Relaxed crystal structures

Na2TiGeO5 (P4/nmm), relaxed in PBE:
{"group": "P4/nmm", "origin": 2, "cell": {"a": 6.717, "c": 5.238}, "sites": [["Na", "4d", 0, 0, 0], ["Ti", "2c", 0.25, 0.25, 0.4279], ["Ge", "2b", 0.75, 0.25, 0.5], ["O", "2c", 0.25, 0.25, 0.7541], ["O", "8i", 0.25, 0.5335, 0.3054]]}

Na2MgGeO4 (Pc), relaxed in PBE:
{"group": "Pn", "cell": {"a": 7.175, "b": 5.715, "c": 5.43, "beta": 90.07}, "sites": [["Ge", "2a", 0, 0.1844, 0], ["Mg", "2a", 0.2471, 0.6841, -0.0034], ["Na", "2a", 0.7526, 0.6779, -0.0134], ["Na", "2a", 0.4973, 0.169, -0.015], ["O", "2a", 0.9716, 0.2082, 0.3251], ["O", "2a", 0.7952, 0.2945, 0.8548], ["O", "2a", 0.2018, 0.3498, 0.9152], ["O", "2a", 0.0287, 0.8831, 0.9196]]}

Na2BeGeO4 (Pc), relaxed in PBE:
{"group": "Pn", "cell": {"a": 7.049, "b": 5.228, "c": 5.116, "beta": 89.74}, "sites": [["Ge", "2a", 0, 0.1934, 0], ["Be", "2a", 0.2492, 0.6963, 0.0003], ["Na", "2a", 0.751, 0.684, 0.98], ["Na", "2a", 0.4964, 0.2029, 0.9823], ["O", "2a", 0.9449, 0.2229, 0.3396], ["O", "2a", 0.7951, 0.2753, 0.8181], ["O", "2a", 0.2014, 0.3881, 0.9296], ["O", "2a", 0.0549, 0.8665, 0.9318]]}

NaYGeO4 (Cmcm), relaxed in PBE:
{"group": "Cmcm", "cell": {"a": 5.854, "b": 9.26, "c": 7.16}, "sites": [["Y", "4a", 0, 0, 0], ["Ge", "4c", 0, 0.3447, 0.25], ["Na", "4c", 0, 0.6773, 0.25], ["O", "8f", 0, 0.2353, 0.0509], ["O", "8g", 0.2463, 0.4642, 0.25]]}

Na2BeGeO4 (I-4), relaxed in PBE:
{"group": "I-4", "cell": {"a": 5.019, "c": 7.371}, "sites": [["Ge", "2a", 0, 0, 0], ["Be", "2c", 0, 0.5, 0.25], ["Na", "2b", 0, 0, 0.5], ["Na", "2d", 0, 0.5, 0.75], ["O", "8g", 0.1484, 0.2588, 0.1313]]}

NaAlGe2O6 (C2/c), relaxed in PBE:
{"group": "C2/c", "cell": {"a": 9.998, "b": 8.844, "c": 5.503, "beta": 108.27}, "sites": [["Na", "4e", 0, 0.2984, 0.25], ["Al", "4e", 0, 0.9097, 0.25], ["Ge", "8f", 0.286, 0.0978, 0.2148], ["O", "8f", 0.0993, 0.0772, 0.1215], ["O", "8f", 0.3585, 0.2786, 0.2796], ["O", "8f", 0.3622, -0.0037, 0.0143]]}

NaLi3GeO4 (P21/m), relaxed in PBE:
{"group": "P2_1/m", "cell": {"a": 5.621, "b": 6.225, "c": 5.521, "beta": 89.31}, "sites": [["Ge", "2e", 0.6612, 0.25, 0.3247], ["Na", "2e", 0.1053, 0.25, 0.5171], ["Li", "2e", 0.3919, 0.25, 0.8514], ["Li", "4f", 0.1822, -0.0129, 0.143], ["O", "4f", 0.8228, 0.02, 0.2134], ["O", "2e", 0.6838, 0.25, 0.6503], ["O", "2e", 0.3703, 0.25, 0.2037]]}

NaLi3GeO4 (Ama2), relaxed in PBE:
{"group": "Ama2", "cell": {"a": 6.234, "b": 7.841, "c": 7.96}, "sites": [["Ge", "4b", 0.25, 0.3318, 0.993], ["Na", "4b", 0.25, 0.213, 0.3294], ["Li", "4b", 0.25, 0.2293, 0.6384], ["Li", "4a", 0, 0, 0.1511], ["Li", "4a", 0, 0, 0.8253], ["O", "8c", 0.0187, 0.196, 0.0052], ["O", "4b", 0.25, 0.4727, 0.172], ["O", "4b", 0.25, 0.4301, 0.7914]]}
